Relaxed structures from a DFT study of these cases:
- MoO2Cl2 adsorbed on bare amorphous HfO2
- the reaction MoO2Cl2 → MoO2Cl* + Cl* on bare amorphous HfO2

They can include metastable forms and reference structures, such as a clean host or a free molecule. Learned potentials proposed many of the starting structures, and made any amorphous part.

A slab (Cl2H6Hf28MoO61), relaxed in r2SCAN+rVV10 with the first 49 atoms held:
98
Lattice="11.0452 0 0 -0.3012 10.8186 0 0 0 30" pbc="T T F"
H 3.936 6.808 6
O 4.146 7.474 6.655
H 0.503 1.544 7.021
H 2.618 3.776 7.006
O 1.034 0.885 7.479
O 1.971 3.436 7.627
H 6.892 8.544 7.691
O 1.544 9.102 7.87
O 9.528 8.735 8.066
Hf 3.057 7.979 8.209
H 4.377 10.627 8.22
O 2.018 6.307 8.3
O 4.565 9.685 8.312
O 6.901 8.256 8.61
Hf -0.088 9.996 8.558
O 10.165 4.413 8.75
Hf 2.333 1.742 8.914
O 4.261 1.958 8.916
Hf 1.026 4.792 8.981
H 6.879 6.044 8.958
O 9.872 0.572 9.287
O 6.962 5.309 9.578
O 7.57 2.533 9.751
Hf 8.725 8.243 9.782
O 1.72 0.124 9.932
Hf 5.617 9.168 10.042
O 1.548 3.061 10.13
Hf 8.717 4.309 10.109
O 3.958 7.954 10.117
Hf 5.618 2.347 10.356
O 9.403 6.454 10.39
O 10.53 9.066 10.431
O 5.564 0.263 10.567
Hf 8.797 1.012 10.78
O 7.66 9.826 10.836
O 0.983 5.385 10.872
O 5.046 4.194 10.951
O 6.887 7.56 10.973
O 9.74 2.813 11.216
Hf 6.206 5.764 11.69
O 1.466 8.172 11.661
Hf 0.732 10.249 11.7
Hf -0.152 6.857 11.828
Hf 0.517 3.438 11.92
O 7.726 4.499 11.956
O 4.279 2.08 12.061
O 6.846 1.814 12.203
Hf 3.387 7.977 12.179
O 5.192 9.052 12.168
O 9.963 0.198 12.284
O 4.158 6.14 12.321
O 1.011 1.5 12.386
O 10.315 5.047 12.616
O 2.819 10.2 12.583
Hf 5.137 0.31 12.679
Hf 3.969 3.975 12.715
Hf 7.381 8.714 12.746
O 9.416 8.084 12.821
O 2 4.154 13.165
O 6.76 6.889 13.416
Hf 7.429 3.112 13.645
O 5.746 4.423 13.62
O 6.669 10.446 13.567
O 0.465 9.924 13.714
O 0.484 6.842 13.943
Hf 10.774 1.054 14.032
O -0.033 3.125 14.232
O 3.05 8.113 14.236
O 8.769 1.676 14.378
O 3.794 2.932 14.476
O 4.439 0.295 14.606
Hf 10.386 5.144 14.607
O 8.39 4.702 14.686
Hf 2.28 10.108 14.728
Hf 10.251 8.548 14.787
O 7.937 8.665 14.923
Hf 1.959 3.314 15.05
O 1.607 1.227 15.136
O 6.289 2.477 15.246
Hf 7.562 6.517 15.204
Hf 7.697 10.775 15.235
O 3.395 5.274 15.339
Hf 2.067 6.82 15.449
O 9.713 10.454 15.417
Hf 5.063 4.188 15.729
O 9.564 6.775 15.652
O 0.985 8.626 15.812
O 0.935 4.985 15.854
O 6.243 5.713 16.331
Hf 5.013 1.099 16.413
O 6.736 0.167 16.661
O 3.217 10.199 16.667
O 4.347 2.885 17.024
O 2.983 7.546 17.179
Mo 3.405 9.014 18.108
Cl 4.701 0.452 18.919
Cl 5.294 8.172 19.038
O 2.187 9.137 19.236

A slab (Cl2H6Hf28MoO61), relaxed in r2SCAN+rVV10 with the first 49 atoms held:
98
Lattice="11.0452 0 0 -0.3012 10.8186 0 0 0 30" pbc="T T F"
H 3.936 6.808 6
O 4.146 7.474 6.655
H 0.503 1.544 7.021
H 2.618 3.776 7.006
O 1.034 0.885 7.479
O 1.971 3.436 7.627
H 6.892 8.544 7.691
O 1.544 9.102 7.87
O 9.528 8.735 8.066
Hf 3.057 7.979 8.209
H 4.377 10.627 8.22
O 2.018 6.307 8.3
O 4.565 9.685 8.312
O 6.901 8.256 8.61
Hf -0.088 9.996 8.558
O 10.165 4.413 8.75
Hf 2.333 1.742 8.914
O 4.261 1.958 8.916
Hf 1.026 4.792 8.981
H 6.879 6.044 8.958
O 9.872 0.572 9.287
O 6.962 5.309 9.578
O 7.57 2.533 9.751
Hf 8.725 8.243 9.782
O 1.72 0.124 9.932
Hf 5.617 9.168 10.042
O 1.548 3.061 10.13
Hf 8.717 4.309 10.109
O 3.958 7.954 10.117
Hf 5.618 2.347 10.356
O 9.403 6.454 10.39
O 10.53 9.066 10.431
O 5.564 0.263 10.567
Hf 8.797 1.012 10.78
O 7.66 9.826 10.836
O 0.983 5.385 10.872
O 5.046 4.194 10.951
O 6.887 7.56 10.973
O 9.74 2.813 11.216
Hf 6.206 5.764 11.69
O 1.466 8.172 11.661
Hf 0.732 10.249 11.7
Hf -0.152 6.857 11.828
Hf 0.517 3.438 11.92
O 7.726 4.499 11.956
O 4.279 2.08 12.061
O 6.846 1.814 12.203
Hf 3.387 7.977 12.179
O 5.192 9.052 12.168
O 9.97 0.198 12.282
O 4.158 6.141 12.316
O 1.018 1.501 12.387
O 10.311 5.046 12.614
O 2.822 10.196 12.59
Hf 5.143 0.311 12.68
Hf 3.968 3.975 12.714
Hf 7.38 8.714 12.748
O 9.417 8.087 12.817
O 1.999 4.158 13.162
O 6.762 6.89 13.423
Hf 7.43 3.12 13.641
O 5.742 4.43 13.614
O 6.671 10.446 13.569
O 0.471 9.924 13.713
O 0.474 6.841 13.942
Hf 10.784 1.055 14.032
O -0.032 3.126 14.229
O 3.05 8.101 14.239
O 8.775 1.68 14.368
O 3.79 2.93 14.476
O 4.446 0.303 14.605
Hf 10.373 5.144 14.605
O 8.379 4.713 14.689
Hf 2.29 10.103 14.727
Hf 10.249 8.549 14.783
O 7.945 8.671 14.921
Hf 1.956 3.321 15.046
O 1.615 1.224 15.141
O 6.282 2.494 15.23
Hf 7.552 6.532 15.22
Hf 7.715 10.783 15.23
O 3.377 5.26 15.338
Hf 2.046 6.814 15.448
O 9.725 10.459 15.417
Hf 5.057 4.191 15.726
O 9.56 6.779 15.654
O 0.987 8.623 15.808
O 0.92 4.986 15.854
O 6.238 5.7 16.334
Hf 5.041 1.113 16.402
O 3.279 10.115 16.647
O 6.797 0.266 16.668
O 4.369 2.88 17.035
O 2.95 7.477 17.211
O 5.456 8.487 17.532
Mo 3.862 8.852 17.888
Cl 4.736 0.347 18.892
Cl 3.429 8.376 20.065

A slab (Cl2H6Hf28MoO61), relaxed in r2SCAN+rVV10 with the first 49 atoms held:
98
Lattice="11.0452 0 0 -0.3012 10.8186 0 0 0 30" pbc="T T F"
H 3.936 6.808 6
O 4.146 7.474 6.655
H 0.503 1.544 7.021
H 2.618 3.776 7.006
O 1.034 0.885 7.479
O 1.971 3.436 7.627
H 6.892 8.544 7.691
O 1.544 9.102 7.87
O 9.528 8.735 8.066
Hf 3.057 7.979 8.209
H 4.377 10.627 8.22
O 2.018 6.307 8.3
O 4.565 9.685 8.312
O 6.901 8.256 8.61
Hf -0.088 9.996 8.558
O 10.165 4.413 8.75
Hf 2.333 1.742 8.914
O 4.261 1.958 8.916
Hf 1.026 4.792 8.981
H 6.879 6.044 8.958
O 9.872 0.572 9.287
O 6.962 5.309 9.578
O 7.57 2.533 9.751
Hf 8.725 8.243 9.782
O 1.72 0.124 9.932
Hf 5.617 9.168 10.042
O 1.548 3.061 10.13
Hf 8.717 4.309 10.109
O 3.958 7.954 10.117
Hf 5.618 2.347 10.356
O 9.403 6.454 10.39
O 10.53 9.066 10.431
O 5.564 0.263 10.567
Hf 8.797 1.012 10.78
O 7.66 9.826 10.836
O 0.983 5.385 10.872
O 5.046 4.194 10.951
O 6.887 7.56 10.973
O 9.74 2.813 11.216
Hf 6.206 5.764 11.69
O 1.466 8.172 11.661
Hf 0.732 10.249 11.7
Hf -0.152 6.857 11.828
Hf 0.517 3.438 11.92
O 7.726 4.499 11.956
O 4.279 2.08 12.061
O 6.846 1.814 12.203
Hf 3.387 7.977 12.179
O 5.192 9.052 12.168
O 9.941 0.202 12.286
O 4.166 6.132 12.331
O 0.993 1.497 12.371
O 2.808 10.193 12.544
Hf 5.163 0.305 12.645
O 10.327 5.059 12.625
Hf 3.994 3.96 12.744
O 9.41 8.089 12.835
Hf 7.386 8.712 12.758
O 2.022 4.131 13.165
O 6.763 6.883 13.42
Hf 7.446 3.11 13.642
O 6.679 10.448 13.584
O 5.755 4.406 13.656
O 0.444 9.918 13.709
Hf 10.75 1.049 14.027
O 0.472 6.873 13.975
O -0.051 3.13 14.21
O 3.046 8.111 14.231
O 8.753 1.668 14.405
O 4.438 0.253 14.528
O 3.796 2.891 14.539
Hf 10.391 5.167 14.62
O 8.393 4.701 14.688
Hf 2.272 10.127 14.703
Hf 10.238 8.551 14.806
O 7.921 8.664 14.941
Hf 1.929 3.301 15.039
O 1.592 1.233 15.077
O 6.28 2.417 15.199
Hf 7.552 6.507 15.216
Hf 7.664 10.776 15.277
O 3.419 5.24 15.364
O 9.68 10.452 15.408
Hf 2.123 6.805 15.478
O 9.549 6.781 15.662
Hf 5.073 4.147 15.777
O 0.944 4.975 15.844
O 1.016 8.701 15.837
Hf 4.971 1.073 16.278
O 6.253 5.67 16.345
O 6.638 0.134 16.695
O 3.122 10.338 16.67
O 4.464 2.8 17.107
O 2.927 7.595 17.155
Mo 2.227 9.12 17.924
Cl 0.978 0.067 18.182
Cl 0.513 7.776 18.804
O 3.177 9.357 19.266

A slab (Cl2H6Hf28MoO61), relaxed in r2SCAN+rVV10 with the first 49 atoms held:
98
Lattice="11.0452 0 0 -0.3012 10.8186 0 0 0 30" pbc="T T F"
H 3.936 6.808 6
O 4.146 7.474 6.655
H 0.503 1.544 7.021
H 2.618 3.776 7.006
O 1.034 0.885 7.479
O 1.971 3.436 7.627
H 6.892 8.544 7.691
O 1.544 9.102 7.87
O 9.528 8.735 8.066
Hf 3.057 7.979 8.209
H 4.377 10.627 8.22
O 2.018 6.307 8.3
O 4.565 9.685 8.312
O 6.901 8.256 8.61
Hf -0.088 9.996 8.558
O 10.165 4.413 8.75
Hf 2.333 1.742 8.914
O 4.261 1.958 8.916
Hf 1.026 4.792 8.981
H 6.879 6.044 8.958
O 9.872 0.572 9.287
O 6.962 5.309 9.578
O 7.57 2.533 9.751
Hf 8.725 8.243 9.782
O 1.72 0.124 9.932
Hf 5.617 9.168 10.042
O 1.548 3.061 10.13
Hf 8.717 4.309 10.109
O 3.958 7.954 10.117
Hf 5.618 2.347 10.356
O 9.403 6.454 10.39
O 10.53 9.066 10.431
O 5.564 0.263 10.567
Hf 8.797 1.012 10.78
O 7.66 9.826 10.836
O 0.983 5.385 10.872
O 5.046 4.194 10.951
O 6.887 7.56 10.973
O 9.74 2.813 11.216
Hf 6.206 5.764 11.69
O 1.466 8.172 11.661
Hf 0.732 10.249 11.7
Hf -0.152 6.857 11.828
Hf 0.517 3.438 11.92
O 7.726 4.499 11.956
O 4.279 2.08 12.061
O 6.846 1.814 12.203
Hf 3.387 7.977 12.179
O 5.192 9.052 12.168
O 9.933 0.191 12.29
O 4.161 6.133 12.325
O 0.978 1.492 12.358
O 2.812 10.195 12.536
Hf 5.16 0.304 12.641
O 10.33 5.068 12.632
Hf 3.989 3.963 12.741
Hf 7.387 8.715 12.758
O 9.418 8.082 12.851
O 2.015 4.124 13.164
O 6.763 6.888 13.422
O 5.749 4.414 13.644
O 6.681 10.444 13.585
Hf 7.434 3.106 13.652
O 0.447 9.904 13.721
Hf 10.74 1.042 14.023
O 0.487 6.873 13.993
O -0.064 3.127 14.207
O 3.041 8.107 14.234
O 8.743 1.662 14.414
O 4.457 0.245 14.525
O 3.789 2.891 14.535
Hf 10.381 5.156 14.623
O 8.388 4.702 14.692
Hf 2.291 10.131 14.722
Hf 10.234 8.557 14.813
O 7.926 8.665 14.946
O 1.583 1.237 15.028
Hf 1.922 3.288 15.036
O 6.273 2.444 15.205
Hf 7.549 6.509 15.218
O 3.412 5.262 15.319
Hf 7.646 10.777 15.287
Hf 2.098 6.794 15.443
O 9.677 10.449 15.421
O 9.553 6.78 15.665
Hf 5.066 4.145 15.77
O 0.939 4.97 15.842
O 1.05 8.703 15.892
Hf 4.909 1.058 16.301
O 6.244 5.674 16.341
O 6.602 0.135 16.687
O 3.016 10.488 16.659
O 4.426 2.819 17.097
Cl 3.162 7.447 17.576
Cl 0.8 0.775 18.062
Mo 1.735 9.641 18.08
O 0.516 8.57 18.555
O 2.702 9.833 19.433

A slab (Cl2H6Hf28MoO61), relaxed in r2SCAN+rVV10 with the first 49 atoms held:
98
Lattice="11.0452 0 0 -0.3012 10.8186 0 0 0 30" pbc="T T F"
H 3.936 6.808 6
O 4.146 7.474 6.655
H 0.503 1.544 7.021
H 2.618 3.776 7.006
O 1.034 0.885 7.479
O 1.971 3.436 7.627
H 6.892 8.544 7.691
O 1.544 9.102 7.87
O 9.528 8.735 8.066
Hf 3.057 7.979 8.209
H 4.377 10.627 8.22
O 2.018 6.307 8.3
O 4.565 9.685 8.312
O 6.901 8.256 8.61
Hf -0.088 9.996 8.558
O 10.165 4.413 8.75
Hf 2.333 1.742 8.914
O 4.261 1.958 8.916
Hf 1.026 4.792 8.981
H 6.879 6.044 8.958
O 9.872 0.572 9.287
O 6.962 5.309 9.578
O 7.57 2.533 9.751
Hf 8.725 8.243 9.782
O 1.72 0.124 9.932
Hf 5.617 9.168 10.042
O 1.548 3.061 10.13
Hf 8.717 4.309 10.109
O 3.958 7.954 10.117
Hf 5.618 2.347 10.356
O 9.403 6.454 10.39
O 10.53 9.066 10.431
O 5.564 0.263 10.567
Hf 8.797 1.012 10.78
O 7.66 9.826 10.836
O 0.983 5.385 10.872
O 5.046 4.194 10.951
O 6.887 7.56 10.973
O 9.74 2.813 11.216
Hf 6.206 5.764 11.69
O 1.466 8.172 11.661
Hf 0.732 10.249 11.7
Hf -0.152 6.857 11.828
Hf 0.517 3.438 11.92
O 7.726 4.499 11.956
O 4.279 2.08 12.061
O 6.846 1.814 12.203
Hf 3.387 7.977 12.179
O 5.192 9.052 12.168
O 9.94 0.203 12.286
O 4.167 6.132 12.331
O 0.993 1.496 12.371
O 2.807 10.194 12.544
Hf 5.164 0.305 12.645
O 10.328 5.059 12.626
Hf 3.994 3.96 12.745
O 9.41 8.089 12.836
Hf 7.386 8.712 12.758
O 2.022 4.13 13.165
O 6.763 6.883 13.42
Hf 7.446 3.111 13.642
O 6.679 10.447 13.584
O 5.755 4.406 13.655
O 0.443 9.918 13.709
Hf 10.749 1.049 14.027
O 0.473 6.874 13.975
O -0.051 3.129 14.21
O 3.047 8.11 14.23
O 8.752 1.668 14.405
O 4.439 0.252 14.528
O 3.796 2.89 14.54
Hf 10.392 5.167 14.621
O 8.394 4.701 14.688
Hf 2.272 10.128 14.701
Hf 10.239 8.552 14.806
O 7.92 8.664 14.941
Hf 1.93 3.3 15.039
O 1.593 1.233 15.076
O 6.28 2.42 15.199
Hf 7.553 6.507 15.216
Hf 7.664 10.775 15.278
O 3.419 5.24 15.363
O 9.68 10.452 15.409
Hf 2.124 6.805 15.478
O 9.55 6.781 15.663
Hf 5.073 4.148 15.777
O 0.945 4.974 15.845
O 1.019 8.704 15.835
Hf 4.97 1.075 16.277
O 6.254 5.671 16.345
O 6.637 0.138 16.695
O 3.122 10.338 16.669
O 4.462 2.802 17.107
O 2.93 7.596 17.153
Mo 2.226 9.12 17.921
Cl 0.972 0.062 18.181
Cl 0.508 7.769 18.787
O 3.171 9.356 19.267

A slab (Cl2H6Hf28MoO61), relaxed in r2SCAN+rVV10 with the first 49 atoms held:
98
Lattice="11.0452 0 0 -0.3012 10.8186 0 0 0 30" pbc="T T F"
H 3.936 6.808 6
O 4.146 7.474 6.655
H 0.503 1.544 7.021
H 2.618 3.776 7.006
O 1.034 0.885 7.479
O 1.971 3.436 7.627
H 6.892 8.544 7.691
O 1.544 9.102 7.87
O 9.528 8.735 8.066
Hf 3.057 7.979 8.209
H 4.377 10.627 8.22
O 2.018 6.307 8.3
O 4.565 9.685 8.312
O 6.901 8.256 8.61
Hf -0.088 9.996 8.558
O 10.165 4.413 8.75
Hf 2.333 1.742 8.914
O 4.261 1.958 8.916
Hf 1.026 4.792 8.981
H 6.879 6.044 8.958
O 9.872 0.572 9.287
O 6.962 5.309 9.578
O 7.57 2.533 9.751
Hf 8.725 8.243 9.782
O 1.72 0.124 9.932
Hf 5.617 9.168 10.042
O 1.548 3.061 10.13
Hf 8.717 4.309 10.109
O 3.958 7.954 10.117
Hf 5.618 2.347 10.356
O 9.403 6.454 10.39
O 10.53 9.066 10.431
O 5.564 0.263 10.567
Hf 8.797 1.012 10.78
O 7.66 9.826 10.836
O 0.983 5.385 10.872
O 5.046 4.194 10.951
O 6.887 7.56 10.973
O 9.74 2.813 11.216
Hf 6.206 5.764 11.69
O 1.466 8.172 11.661
Hf 0.732 10.249 11.7
Hf -0.152 6.857 11.828
Hf 0.517 3.438 11.92
O 7.726 4.499 11.956
O 4.279 2.08 12.061
O 6.846 1.814 12.203
Hf 3.387 7.977 12.179
O 5.192 9.052 12.168
O 9.914 0.199 12.315
O 4.165 6.151 12.284
O 0.97 1.486 12.39
Hf 5.117 0.301 12.64
O 10.325 5.037 12.63
O 2.805 10.2 12.554
Hf 3.933 3.996 12.697
Hf 7.384 8.722 12.747
O 9.42 8.086 12.835
O 1.978 4.075 13.185
O 6.782 6.89 13.415
Hf 7.408 3.142 13.649
O 5.742 4.452 13.601
O 6.651 10.437 13.585
O 0.459 9.925 13.726
O 0.495 6.828 13.931
Hf 10.744 1.055 14.05
O 3.06 8.146 14.232
O -0.049 3.094 14.317
O 8.688 1.665 14.422
O 3.852 2.883 14.387
O 4.424 0.293 14.547
Hf 10.425 5.098 14.62
O 8.407 4.698 14.682
Hf 10.248 8.559 14.795
Hf 2.281 10.082 14.764
O 7.936 8.657 14.945
O 3.441 5.389 15.004
O 1.623 1.202 15.14
Hf 2.06 3.233 15.144
Hf 7.595 6.526 15.2
Hf 7.64 10.762 15.269
O 6.233 2.655 15.355
Hf 2.039 6.813 15.388
O 9.686 10.454 15.435
O 9.599 6.763 15.648
Hf 4.991 4.35 15.655
O 1.023 4.976 15.836
O 1.01 8.613 15.811
Hf 4.874 1.296 16.209
O 6.235 5.769 16.322
O 6.548 0.276 16.566
O 3.807 3.077 16.746
O 3.223 10.31 16.685
Cl 3.1 7.222 17.61
Mo 3.662 9.654 18.441
Cl 4.587 1.088 18.89
O 5.121 8.92 18.859
O 2.515 9.419 19.649

A slab (Cl2H6Hf28MoO61), relaxed in r2SCAN+rVV10 with the first 49 atoms held:
98
Lattice="11.0452 0 0 -0.3012 10.8186 0 0 0 30" pbc="T T F"
H 3.936 6.808 6
O 4.146 7.474 6.655
H 0.503 1.544 7.021
H 2.618 3.776 7.005
O 1.034 0.885 7.479
O 1.971 3.436 7.627
H 6.892 8.544 7.691
O 1.544 9.102 7.87
O 9.528 8.735 8.066
Hf 3.057 7.979 8.209
H 4.377 10.627 8.22
O 2.018 6.307 8.3
O 4.565 9.685 8.312
O 6.901 8.256 8.61
Hf -0.088 9.996 8.558
O 10.165 4.413 8.75
Hf 2.333 1.742 8.914
O 4.261 1.958 8.916
Hf 1.026 4.792 8.981
H 6.879 6.044 8.958
O 9.872 0.572 9.287
O 6.962 5.309 9.578
O 7.57 2.533 9.751
Hf 8.725 8.243 9.782
O 1.72 0.124 9.932
Hf 5.617 9.168 10.042
O 1.548 3.061 10.13
Hf 8.717 4.309 10.109
O 3.958 7.954 10.117
Hf 5.618 2.347 10.356
O 9.403 6.454 10.39
O 10.53 9.066 10.431
O 5.564 0.263 10.567
Hf 8.797 1.012 10.78
O 7.66 9.826 10.836
O 0.983 5.385 10.872
O 5.046 4.194 10.951
O 6.887 7.56 10.973
O 9.74 2.813 11.216
Hf 6.206 5.764 11.69
O 1.466 8.172 11.661
Hf 0.732 10.249 11.7
Hf -0.152 6.857 11.828
Hf 0.517 3.438 11.92
O 7.726 4.499 11.956
O 4.279 2.08 12.061
O 6.846 1.814 12.203
Hf 3.387 7.977 12.179
O 5.192 9.052 12.168
O 9.906 0.201 12.32
O 4.171 6.152 12.27
O 0.967 1.48 12.388
Hf 5.126 0.303 12.645
O 10.33 5.033 12.63
O 2.806 10.2 12.555
Hf 3.948 3.995 12.711
Hf 7.388 8.722 12.74
O 9.419 8.083 12.829
O 1.994 4.035 13.182
O 6.785 6.893 13.411
Hf 7.421 3.164 13.643
O 5.754 4.464 13.606
O 6.657 10.438 13.573
O 0.454 9.927 13.713
O 0.492 6.829 13.932
Hf 10.746 1.061 14.05
O 3.064 8.145 14.231
O -0.045 3.095 14.319
O 8.685 1.675 14.416
O 3.892 2.869 14.415
O 4.425 0.296 14.562
Hf 10.442 5.108 14.621
O 8.419 4.711 14.677
Hf 2.277 10.067 14.713
Hf 10.26 8.553 14.793
O 3.444 5.402 14.913
O 7.944 8.657 14.939
O 1.637 1.201 15.144
Hf 2.071 3.229 15.146
Hf 7.61 6.54 15.192
Hf 7.654 10.76 15.25
O 6.263 2.745 15.404
Hf 2.063 6.814 15.436
O 9.699 10.457 15.43
Hf 4.977 4.432 15.665
O 9.609 6.767 15.66
O 1.043 4.969 15.828
O 1.01 8.619 15.789
Hf 4.911 1.417 16.16
O 6.238 5.83 16.328
O 6.55 0.304 16.509
O 3.186 10.169 16.653
O 3.792 3.153 16.751
Cl 3.031 7.09 17.647
O 4.649 0.977 18.332
Mo 3.779 10.137 18.357
Cl 5.54 8.887 19.027
O 2.537 10.044 19.475
